Relaxed surfaces of Mn5Sc3Ti4O16 (Pm)

Miller indices refer to the conventional cell with roughly a = 6.1 Å, b = 6.1 Å, c = 8.7 Å, beta = 90.1°. A slab's termination, or an adsorbate's site, needn't be the most stable one. Unless it was free, the lattice is the bulk crystal's, which may come from another functional.

A (001) slab (10 Mn, 32 O, 6 Sc and 8 Ti atoms, net moment 24 μB), relaxed in r2SCAN with the first 26 atoms held:
56
Lattice="6.1193 0 0 0 6.1515 0 0 0 31.1799" pbc="T T F"
Sc 3.009 1.553 11.812
O 1.626 3.076 11.822
Sc 3.009 4.599 11.812
O 4.462 3.076 11.897
Mn 6.102 0 12.916
O 3.106 1.63 13.879
O 3.106 4.521 13.879
Mn 1.544 3.076 14.011
Sc 4.598 3.076 14.022
O 6.101 1.589 14.204
O 6.101 4.563 14.204
Mn 3.123 0 15.054
O 4.812 3.076 16.126
O 1.448 0 16.229
Ti 0.066 1.512 16.164
O 1.35 3.076 16.207
Ti 0.066 4.64 16.164
O 4.765 0 16.308
Mn 3.093 3.076 17.229
O 0.013 1.364 18.175
O 0.013 4.787 18.175
Ti 1.541 0 18.266
Ti 4.577 0 18.316
O 3.044 1.362 18.349
O 3.044 4.789 18.349
Mn 6.101 3.076 19.346
O 1.243 3.076 7.485
O 4.817 3.076 7.482
O 1.215 0 7.63
O 4.845 0 7.642
Ti 6.09 1.601 7.727
Ti 6.09 4.55 7.727
Mn 3.03 3.076 8.389
Ti 1.593 0 9.527
Ti 4.468 0 9.546
O 3.035 1.4 9.65
O 6.093 1.363 9.601
O 3.035 4.751 9.65
O 6.093 4.788 9.601
Mn 6.09 3.076 10.745
O 1.605 0 11.603
O 4.458 0 11.588
O 1.646 0 20.309
O 4.468 0 20.376
Sc 2.996 1.555 20.451
O 1.599 3.076 20.542
O 4.438 3.076 20.55
Sc 2.996 4.596 20.451
Mn 0.204 0 21.64
O 3.041 1.661 22.604
Sc 4.626 3.076 22.579
O 3.041 4.49 22.604
Mn 1.378 3.076 22.667
O 5.929 1.578 22.834
O 5.929 4.573 22.834
Mn 4.001 0 23.055

A (001) slab (10 Mn, 32 O, 6 Sc and 8 Ti atoms, net moment 25.8 μB), relaxed in r2SCAN with the first 26 atoms held:
56
Lattice="6.1193 0 0 0 6.1515 0 0 0 31.2557" pbc="T T F"
Mn 3.123 0 11.834
Ti 0.066 1.512 12.945
O 4.812 3.076 12.907
Ti 0.066 4.64 12.945
O 1.448 0 13.01
O 1.35 3.076 12.987
O 4.765 0 13.089
Mn 3.093 3.076 14.01
Ti 1.541 0 15.046
O 0.013 1.364 14.956
O 0.013 4.787 14.956
Ti 4.577 0 15.096
O 3.044 1.362 15.13
O 3.044 4.789 15.13
Mn 6.101 3.076 16.126
O 1.611 0 17.1
O 4.491 0 17.06
Sc 3.015 1.553 17.268
O 1.632 3.076 17.279
Sc 3.015 4.599 17.268
O 4.468 3.076 17.353
Mn 6.108 0 18.373
O 3.113 1.63 19.335
O 3.113 4.521 19.335
Mn 1.55 3.076 19.468
Sc 4.604 3.076 19.478
Mn 6.098 3.076 7.475
O 4.408 0 8.502
O 1.671 0 8.571
O 1.657 3.076 8.552
Sc 3.035 1.471 8.672
O 4.483 3.076 8.708
Sc 3.035 4.681 8.672
Mn 6.083 0 9.617
O 3.095 1.653 10.696
Mn 1.523 3.076 10.744
O 3.095 4.499 10.696
Sc 4.609 3.076 10.802
O 6.104 1.587 11.013
O 6.104 4.564 11.013
O 6.113 1.608 19.686
O 6.113 4.544 19.686
Mn 3.073 0 20.466
O 4.77 3.076 21.613
O 1.386 0 21.655
O 4.761 0 21.674
Ti 0.076 1.645 21.679
O 1.451 3.076 21.693
Ti 0.076 4.507 21.679
Mn 3.121 3.076 22.898
Ti 4.546 0 23.509
Ti 1.566 0 23.564
O 6.101 1.261 23.601
O 6.101 4.891 23.601
O 3.102 1.26 23.761
O 3.102 4.891 23.761

A (10-1) slab (15 Mn, 48 O, 9 Sc and 12 Ti atoms, net moment 38 μB), relaxed in r2SCAN with the first 34 atoms held:
84
Lattice="6.1515 0 0 0 10.6205 0 0 0 29.8921" pbc="T T F"
Mn 0 4.417 11.805
Mn 3.076 9.735 11.859
Ti 0 0.858 12.444
Mn 3.076 6.212 12.449
Mn 3.076 2.578 13.095
Mn 0 7.975 13.138
O 1.364 1.64 13.796
O 4.787 1.64 13.796
O 3.076 4.471 13.778
O 1.63 7.005 13.802
O 4.521 7.005 13.802
O 0 9.946 13.755
O 0 4.313 13.864
O 3.076 9.825 13.899
Sc 1.553 5.26 14.915
Sc 4.599 5.26 14.915
Sc 3.076 7.983 14.938
Ti 1.512 0.027 14.999
Ti 4.64 0.027 14.999
Ti 0 2.595 14.992
O 3.076 0.803 16.023
O 0 0.878 16.091
O 3.076 6.168 16.053
O 1.589 8.998 16.061
O 4.563 8.998 16.061
O 1.362 3.53 16.172
O 4.789 3.53 16.172
O 0 5.942 16.24
Mn 0 7.947 16.804
Mn 3.076 2.643 16.858
Ti 0 4.387 17.443
Mn 3.076 9.741 17.448
Mn 0 0.884 18.137
Mn 3.076 6.107 18.094
Mn 3.076 2.678 7.372
Mn 0 4.472 8.435
Mn 3.076 9.715 8.422
O 3.076 1.02 8.709
O 1.652 3.459 8.731
O 4.499 3.459 8.731
O 0 0.716 9.006
O 0 6.368 8.979
O 3.076 6.367 9.008
O 1.434 8.83 8.973
O 4.718 8.83 8.973
Sc 1.54 1.731 9.916
Sc 4.612 1.731 9.916
Sc 3.076 4.475 9.945
Ti 1.536 7.099 9.932
Ti 4.616 7.099 9.932
Ti 0 9.673 9.887
O 3.076 2.634 11.04
O 1.603 5.429 11.075
O 4.548 5.429 11.075
O 3.076 7.858 11.084
O 0 7.991 11.053
O 1.357 0.024 11.209
O 4.794 0.024 11.209
O 0 2.425 11.237
O 0 2.87 18.731
O 1.374 5.141 18.685
O 4.777 5.141 18.685
O 3.076 7.998 18.743
O 1.612 10.529 18.82
O 4.54 10.529 18.82
O 3.076 2.717 18.9
O 0 7.821 18.861
Ti 0 6.056 19.873
Sc 1.59 8.785 19.907
Sc 4.561 8.785 19.907
Ti 1.567 3.549 20.044
Ti 4.585 3.549 20.044
Sc 3.076 0.873 20.063
O 0 4.342 20.893
O 3.076 4.397 20.887
O 1.525 1.916 20.977
O 4.627 1.916 20.977
O 3.076 9.661 20.953
O 1.422 6.955 21.132
O 4.729 6.955 21.132
Mn 0 0.775 21.364
O 0 9.377 21.385
Mn 3.076 6.073 22.065
Ti 0 7.634 22.156

A (110) slab (15 Mn, 48 O, 9 Sc and 12 Ti atoms, net moment 40 μB), relaxed in r2SCAN with the first 30 atoms held:
84
Lattice="8.6768 0 0 -0.0043 8.6761 0 0 0 27.9751" pbc="T T F"
Mn 2.163 3.244 11.848
Mn 6.559 7.536 11.788
O 7.613 2.395 12.839
O 5.594 4.398 12.76
O 3.184 6.54 12.752
O 1.198 8.471 12.815
Sc 3.344 0.003 12.864
Mn 5.457 2.202 12.898
Ti 1.137 6.507 12.877
O 5.4 0.013 12.957
O 3.331 2.07 12.987
Ti 7.609 4.355 12.952
O 1.005 4.499 13.011
O 7.75 6.367 13.018
Mn 0.062 1.108 13.961
Mn 4.365 5.421 13.995
O 1.008 6.367 14.943
Sc 5.504 0.004 15.012
O 3.399 0.089 14.968
O 5.38 2.071 15.025
O 7.705 4.421 14.999
Sc 3.303 2.214 15.064
O 1.189 2.396 15.08
Ti 1.075 4.356 15.085
Ti 7.64 6.458 15.063
O 7.591 8.511 15.112
O 3.153 4.318 15.214
O 5.614 6.541 15.168
Mn 2.243 7.538 16.127
Mn 6.524 3.247 16.187
Mn 2.023 7.217 7.461
Mn 1.137 2.312 8.529
O 1.407 4.439 8.531
O 5.482 8.403 8.517
O 7.834 1.963 8.632
O 3.197 2.424 8.557
O 7.307 6.54 8.572
O 0.963 8.495 8.592
Sc 7.554 8.668 8.55
O 5.195 4.6 8.715
O 3.409 6.416 8.749
Ti 3.253 4.248 8.813
Ti 5.477 6.523 8.793
Mn 4.364 1.092 9.501
Mn 8.661 5.39 9.528
O 7.685 0.084 10.605
Sc 7.652 2.214 10.633
Sc 1.13 8.675 10.616
O 1.052 2.056 10.684
O 5.531 2.379 10.723
Ti 5.458 4.292 10.706
O 3.392 4.428 10.711
O 5.307 6.391 10.665
Ti 3.184 6.489 10.739
O 1.216 6.516 10.848
O 3.211 8.522 10.775
O 7.494 4.316 10.872
O 1.263 4.412 17.121
O 7.51 6.539 17.109
O 3.295 2.379 17.2
O 5.32 4.483 17.248
O 5.575 8.484 17.171
O 1.122 0.046 17.326
O 7.684 2.078 17.342
Mn 1.118 2.225 17.264
Ti 3.251 4.275 17.268
O 3.442 6.384 17.275
Ti 5.509 6.539 17.257
Sc 7.709 8.659 17.264
Mn 4.477 1.095 18.391
Mn 0.075 5.481 18.457
Ti 5.517 4.311 19.163
Ti 3.344 6.609 19.157
Sc 1.22 0.002 19.344
O 7.891 0.194 19.289
Sc 7.627 2.217 19.349
O 3.342 4.501 19.251
O 5.25 6.25 19.254
O 5.54 2.435 19.444
O 7.4 4.292 19.369
O 1.451 6.61 19.443
O 3.314 8.447 19.379
O 1.085 2.136 19.459
Mn 2.294 3.323 20.548

A (011) slab (15 Mn, 48 O, 9 Sc and 12 Ti atoms, net moment 40 μB), relaxed in r2SCAN with the first 34 atoms held:
84
Lattice="6.1193 0 0 -0.0062 10.6355 0 0 0 29.972" pbc="T T F"
Mn 6.096 2.658 11.841
Mn 3.081 7.996 11.826
Sc 3.003 4.457 12.468
Ti 0.053 9.769 12.486
Mn 3.117 0.914 13.077
Mn 6.089 6.27 13.05
O 3.1 2.816 13.727
O 1.619 5.329 13.717
O 4.456 5.269 13.76
O 0.001 8.214 13.769
O 4.752 10.526 13.802
O 1.436 10.591 13.757
O 6.095 2.527 13.881
O 3.032 8.073 13.872
Ti 1.529 8.929 14.935
Ti 0.059 0.883 14.952
Mn 1.538 3.544 14.983
Sc 4.592 3.535 14.989
Sc 3.003 6.219 14.953
Ti 4.565 8.888 14.964
O 0.001 9.792 15.995
O 3.1 4.488 16.085
O 1.598 7.254 16.122
O 4.478 7.286 16.1
O 3.032 9.649 16.094
O 4.805 1.818 16.206
O 1.343 1.753 16.253
O 6.095 4.247 16.307
Mn 3.087 0.919 16.844
Mn 6.096 6.216 16.859
Ti 0.059 2.692 17.504
Sc 3.003 8.015 17.486
Mn 3.117 4.472 18.095
Mn 6.089 9.828 18.068
Sc 3.065 0.902 7.464
Mn 6.107 2.779 8.245
Mn 3.083 7.981 8.334
O 1.686 1.832 8.486
O 3.13 9.922 8.546
O 4.467 1.717 8.598
O 3.118 4.614 8.948
O 6.095 4.605 8.934
O 1.451 7.131 8.907
O 4.683 7.083 8.98
O 0.017 9.61 8.987
Sc 3.024 2.741 9.917
Ti 1.493 5.396 9.893
Ti 4.574 5.364 9.865
Ti 0.051 7.975 9.865
Mn 1.55 10.608 9.977
Sc 4.638 10.608 9.975
O 3.095 0.941 10.997
O 6.08 6.241 11.009
O 1.62 3.653 11.094
O 4.476 3.705 11.073
O 3.038 6.07 11.092
O 6.106 0.725 11.235
O 4.765 8.936 11.189
O 1.327 8.837 11.251
O 0.014 1.156 18.729
O 1.45 3.439 18.701
O 4.765 3.437 18.716
O 3.105 6.354 18.721
O 1.621 8.885 18.748
O 4.476 8.805 18.788
O 3.078 0.988 18.886
O 0.029 6.101 18.925
Ti 0.041 4.351 19.878
Ti 4.544 1.768 20.04
Mn 1.532 7.122 19.966
Sc 4.533 7.111 19.982
Ti 1.638 1.788 20.058
Sc 3.031 9.756 20.112
O 0.024 2.705 20.84
O 3.095 2.698 20.949
O 1.532 0.198 21.029
O 4.606 0.171 20.996
O 3.06 7.981 21.011
O 4.766 5.302 21.164
O 1.369 5.187 21.416
O 6.017 7.769 21.521
Mn 0.009 9.733 21.525
Mn 3.135 4.447 21.803
Ti 6.106 6.058 22.253
